Relaxed structures: WTe2 on In2Se3-oct

In the stack, the two sheets are strained by up to about 3% to share a cell.

The stack (In6Se9Te8W4), relaxed in r2SCAN+rVV10:
27
Lattice="7.0347 0 0 3.5173 6.0922 0 0 0 28.0073" pbc="T T F"
Se 0 0 7.013
Se 3.517 2.031 7.013
Se 7.035 4.061 7.012
In 5.863 2.031 8.231
In 9.379 4.062 8.231
In 5.863 6.091 8.231
Se 2.346 -0.001 10.754
Se 5.862 2.031 10.756
Se 2.345 4.061 10.756
In 8.205 2.031 12.422
In 4.692 4.063 12.422
In 8.208 6.09 12.422
Se 0.003 0.002 13.746
Se 3.513 2.028 13.726
Se 7.036 4.062 13.745
Te 3.831 2.203 17.412
Te 7.345 2.198 17.391
Te 5.584 5.249 17.391
Te 9.101 5.245 17.393
W 0.308 0.169 19.207
W 3.826 0.167 19.21
W 2.066 3.217 19.21
W 5.591 3.219 19.211
Te 3.828 2.201 21.019
Te 7.345 2.199 21.019
Te 5.585 5.248 21.019
Te 9.103 5.247 21.019
